Relaxed surfaces of IrAl2Fe2 (I4/mmm)

Miller indices refer to the conventional cell with roughly a = 3.0 Å, c = 14.4 Å. A slab's termination, or an adsorbate's site, needn't be the most stable one. Unless it was free, the lattice is the bulk crystal's, which may come from another functional.

A (110) slab (10 Al, 10 Fe and 5 Ir atoms, net moment 26.5 μB), relaxed in r2SCAN:
25
Lattice="4.2087 0 0 -2.1044 7.2248 0 0 0 22.7374" pbc="T T F"
Al 2.104 1.409 7.006
Al 0 5.816 7.006
Fe 0 2.964 7.089
Fe 2.104 4.261 7.089
Ir 0 0 7.271
Fe 2.104 3.029 9.203
Fe 0 4.196 9.203
Ir 2.104 0 9.32
Al 0 1.501 9.26
Al 2.105 5.724 9.26
Ir 0 0 11.369
Al 2.104 1.528 11.369
Fe 0 3.044 11.369
Fe 2.104 4.181 11.369
Al 0 5.697 11.369
Ir 2.104 0 13.417
Al 0 1.501 13.477
Fe 2.104 3.029 13.535
Fe 0 4.196 13.535
Al 2.105 5.724 13.477
Ir 0 0 15.467
Fe 0 2.964 15.648
Fe 2.104 4.261 15.648
Al 2.104 1.409 15.732
Al 0 5.816 15.732

A (105) slab (10 Al, 10 Fe and 5 Ir atoms, net moment 25.8 μB), relaxed in r2SCAN:
25
Lattice="2.976 0 0 -1.488 10.3707 0 0 0 22.8045" pbc="T T F"
Al 0 4.024 7.069
Fe 0 8.152 7.096
Fe 1.488 6.241 7.216
Al 1.488 10.288 7.269
Ir 1.488 1.994 7.454
Fe 0 5.888 9.096
Fe 1.488 4.003 9.326
Al 1.488 7.996 9.256
Ir 0 10.08 9.446
Al 0 1.817 9.457
Fe 0 3.686 11.226
Al 1.488 5.822 11.237
Ir 0 7.931 11.402
Fe 1.488 1.806 11.578
Al 1.488 10.041 11.567
Al 1.488 3.675 13.348
Ir 0 5.783 13.359
Fe 0 1.489 13.478
Al 1.488 7.867 13.548
Fe 0 9.975 13.709
Ir 0 3.498 15.35
Al 1.488 5.575 15.536
Fe 1.488 9.622 15.589
Al 1.488 1.468 15.735
Fe 0 7.711 15.708

A (103) slab (10 Al, 10 Fe and 5 Ir atoms, net moment 25.1 μB), relaxed in r2SCAN:
25
Lattice="2.976 0 0 -1.488 8.4927 0 0 0 26.332" pbc="T T F"
Fe 0 2.698 7.174
Al 1.488 0.579 7.469
Ir 1.488 7.164 8.222
Al 0 5.068 8.471
Fe 1.488 2.938 8.98
Fe 0 1.109 9.638
Al 0 7.467 10.198
Ir 1.488 5.374 10.647
Al 0 3.328 11.077
Fe 1.488 1.255 11.534
Fe 1.488 7.962 12.229
Al 0 5.875 12.704
Ir 1.488 3.8 13.166
Al 0 1.725 13.628
Fe 0 8.131 14.103
Fe 1.488 6.344 14.798
Al 0 4.272 15.255
Ir 1.488 2.226 15.685
Al 0 0.133 16.134
Fe 0 6.491 16.694
Fe 1.488 4.661 17.352
Al 0 2.531 17.861
Ir 1.488 0.435 18.11
Al 1.488 7.02 18.863
Fe 0 4.902 19.158

A (107) slab (14 Al, 14 Fe and 7 Ir atoms, net moment 34.8 μB), relaxed in r2SCAN with the first 13 atoms held:
35
Lattice="2.976 0 0 -1.488 12.6764 0 0 0 25.81" pbc="T T F"
Fe 0 11.403 10.672
Al 0 0.803 11.055
Ir 1.488 2.895 11.46
Al 0 4.987 11.865
Fe 1.488 7.064 12.248
Fe 0 8.958 12.368
Al 1.488 11.034 12.751
Ir 1.488 0.45 13.156
Al 0 2.542 13.562
Fe 1.488 4.618 13.945
Fe 0 6.512 14.064
Al 1.488 8.589 14.448
Ir 0 10.681 14.853
Fe 0 1.804 7.219
Fe 1.488 3.723 7.279
Al 0 5.848 7.699
Ir 1.488 7.865 8.249
Al 0 9.91 8.342
Fe 1.488 12.07 8.751
Fe 1.488 1.238 8.993
Al 0 3.279 9.379
Ir 1.488 5.308 9.798
Al 0 7.404 10.203
Fe 1.488 9.538 10.543
Al 0 0.068 15.272
Fe 1.488 2.136 15.671
Fe 0 4.015 15.774
Al 1.488 6.159 16.077
Ir 0 8.299 16.577
Al 1.488 10.343 16.985
Fe 0 12.365 17.419
Fe 0 1.541 17.483
Al 1.488 3.586 18.017
Ir 0 5.619 18.032
Al 1.488 7.55 18.51
